Relaxed crystal structures

SrMnO4 (P21/c), relaxed in r2SCAN:
{"group": "P2_1/n", "cell": {"a": 7.077, "b": 7.368, "c": 6.716, "beta": 103.21}, "sites": [["Sr", "4e", 0.2273, 0.1579, 0.3987], ["Mn", "4e", 0.1975, 0.1655, 0.8872], ["O", "4e", 0.2616, 0.0042, 0.0569], ["O", "4e", 0.1196, 0.3364, 1.0053], ["O", "4e", 0.0225, 0.1044, 0.696], ["O", "4e", 0.3786, 0.2194, 0.7867]]}

Sr2FeCrO8 (P-1), relaxed in r2SCAN:
{"group": "P-1", "cell": {"a": 7.074, "b": 7.381, "c": 6.713, "alpha": 90.12, "beta": 102.94, "gamma": 89.58}, "sites": [["Sr", "2i", 0.2253, 0.1583, 0.3963], ["Sr", "2i", 0.2725, 0.6589, 0.1008], ["Fe", "2i", 0.1972, 0.1665, 0.885], ["Cr", "2i", 0.3032, 0.6656, 0.6129], ["O", "2i", 0.2555, 0.0059, 0.0556], ["O", "2i", 0.1175, 0.3387, 0.001], ["O", "2i", 0.0219, 0.1094, 0.6923], ["O", "2i", 0.3774, 0.219, 0.7827], ["O", "2i", 0.2418, 0.5043, 0.4428], ["O", "2i", 0.3807, 0.8368, 0.4951], ["O", "2i", 0.4766, 0.6015, 0.8041], ["O", "2i", 0.1228, 0.7235, 0.7147]]}

Sr2BiNiO6 (P21/c), relaxed in r2SCAN:
{"group": "P2_1/n", "cell": {"a": 5.623, "b": 5.596, "c": 8.154, "beta": 91}, "sites": [["Sr", "4e", 0.4922, 0.0269, 0.2527], ["Ni", "2a", 0, 0, 0], ["Bi", "2d", 0, 0, 0.5], ["O", "4e", 0.9403, 0.9942, 0.247], ["O", "4e", 0.2032, 0.2718, 0.0327], ["O", "4e", 0.2699, 0.7946, 0.0338]]}

Sr2CoCrO8 (P-1), relaxed in r2SCAN:
{"group": "P-1", "cell": {"a": 7.071, "b": 7.378, "c": 6.713, "alpha": 89.86, "beta": 102.96, "gamma": 89.56}, "sites": [["Sr", "2i", 0.2261, 0.1593, 0.3934], ["Sr", "2i", 0.2722, 0.6584, 0.0974], ["Co", "2i", 0.1981, 0.1664, 0.8847], ["Cr", "2i", 0.3021, 0.6659, 0.6103], ["O", "2i", 0.2612, 0.0051, 0.0565], ["O", "2i", 0.1172, 0.3378, 0.0026], ["O", "2i", 0.0224, 0.1082, 0.6915], ["O", "2i", 0.3782, 0.2196, 0.7801], ["O", "2i", 0.2389, 0.5054, 0.4407], ["O", "2i", 0.3801, 0.8369, 0.4918], ["O", "2i", 0.4761, 0.6006, 0.8012], ["O", "2i", 0.1227, 0.7251, 0.713]]}

Sr2NiSbO6 (I4/m), relaxed in r2SCAN:
{"group": "I4/m", "cell": {"a": 5.421, "c": 8.218}, "sites": [["Sr", "4d", 0, 0.5, 0.25], ["Ni", "2a", 0, 0, 0], ["Sb", "2b", 0, 0, 0.5], ["O", "4e", 0, 0, 0.2611], ["O", "8h", 0.2889, 0.1993, 0]]}

Sr4NiGe3Te4O24 (P312), relaxed in r2SCAN:
{"group": "P312", "cell": {"a": 10.126, "c": 5.443}, "sites": [["Sr", "1a", 0, 0, 0], ["Sr", "3j", 0.4998, 0.5002, 0], ["Ni", "1f", "2/3", "1/3", 0.5], ["Ge", "3k", 0.1665, 0.8335, 0.5], ["Te", "1d", "1/3", "2/3", 0.5], ["Te", "3k", 0.8319, 0.1681, 0.5], ["O", "6l", 0.1916, 0.9993, 0.3014], ["O", "6l", 0.6901, 0.9982, 0.3], ["O", "6l", 0.1889, 0.4979, 0.3023], ["O", "6l", 0.6839, 0.4944, 0.3072]]}

Sr2BiFeSb2O12 (P312), relaxed in r2SCAN:
{"group": "P312", "cell": {"a": 5.26, "c": 10.824}, "sites": [["Sr", "2g", 0, 0, 0.2522], ["Sb", "1c", "1/3", "2/3", 0], ["Sb", "1e", "2/3", "1/3", 0], ["Fe", "1d", "1/3", "2/3", 0.5], ["Bi", "1f", "2/3", "1/3", 0.5], ["O", "6l", 0.3756, 0.0002, 0.1024], ["O", "6l", 0.3603, 0.9645, 0.3992]]}

Sr2Bi3FeO12 (P-31m), relaxed in r2SCAN:
{"group": "P-31m", "cell": {"a": 10.806, "c": 5.388}, "sites": [["Sr", "1a", 0, 0, 0], ["Sr", "3f", 0.5, 0, 0], ["Fe", "2d", "1/3", "2/3", 0.5], ["Bi", "6j", 0.1721, 0.8279, 0.5], ["O", "6k", 0.196, 0, 0.2782], ["O", "6k", 0.6837, 0, 0.2766], ["O", "12l", 0.1981, 0.5221, 0.3002]]}

Sr2Bi3FeO12 (P-31m), relaxed in HSE06:
{"group": "P-31m", "cell": {"a": 10.757, "c": 5.411}, "sites": [["Sr", "1a", 0, 0, 0], ["Sr", "3f", 0.5, 0, 0], ["Fe", "2d", "1/3", "2/3", 0.5], ["Bi", "6j", 0.1719, 0.8281, 0.5], ["O", "6k", 0.1961, 0, 0.2821], ["O", "6k", 0.6843, 0, 0.2803], ["O", "12l", 0.1979, 0.5211, 0.303]]}

Sr2Bi3FeO12 (C2/m), relaxed in r2SCAN:
{"group": "C2/m", "cell": {"a": 10.814, "b": 18.672, "c": 5.38, "beta": 89.96}, "sites": [["Sr", "4g", 0, 0.2464, 0], ["Sr", "4i", 0.2359, 0, -0.0011], ["Fe", "4h", 0, 0.0768, 0.5], ["Bi", "4h", 0, 0.4156, 0.5], ["Bi", "8j", 0.2393, 0.1639, 0.5034], ["O", "4i", 0.0547, 0, 0.6847], ["O", "4i", 0.5715, 0, 0.7143], ["O", "8j", 0.0768, 0.145, 0.7068], ["O", "8j", 0.1389, 0.0857, 0.3037], ["O", "8j", 0.3398, 0.0918, 0.7232], ["O", "8j", 0.4009, 0.158, 0.2829], ["O", "8j", 0.3128, 0.249, 0.7207]]}

Sr2Bi3FeO12 (P-1), relaxed in r2SCAN:
{"group": "P-1", "cell": {"a": 11.177, "b": 7.712, "c": 5.742, "alpha": 89.57, "beta": 89.7, "gamma": 89.77}, "sites": [["Sr", "2i", 0.0317, 0.2376, 0.5407], ["Sr", "2i", 0.4575, 0.7562, 0.0397], ["Fe", "2i", 0.1309, 0.9993, 0.0391], ["Bi", "2i", 0.348, 0.0044, 0.5378], ["Bi", "2i", 0.1413, 0.5019, 0.0502], ["Bi", "2i", 0.3569, 0.497, 0.5492], ["O", "2i", 0.9798, 0.0369, 0.1946], ["O", "2i", 0.5174, 0.9595, 0.7259], ["O", "2i", 0.9747, 0.4696, 0.2341], ["O", "2i", 0.5234, 0.5406, 0.7285], ["O", "2i", 0.197, 0.0587, 0.3354], ["O", "2i", 0.2629, 0.9397, 0.8665], ["O", "2i", 0.1988, 0.441, 0.3865], ["O", "2i", 0.2986, 0.5576, 0.8854], ["O", "2i", 0.1398, 0.2309, 0.9464], ["O", "2i", 0.3459, 0.749, 0.4276], ["O", "2i", 0.1243, 0.7694, 0.1451], ["O", "2i", 0.3685, 0.2481, 0.677]]}
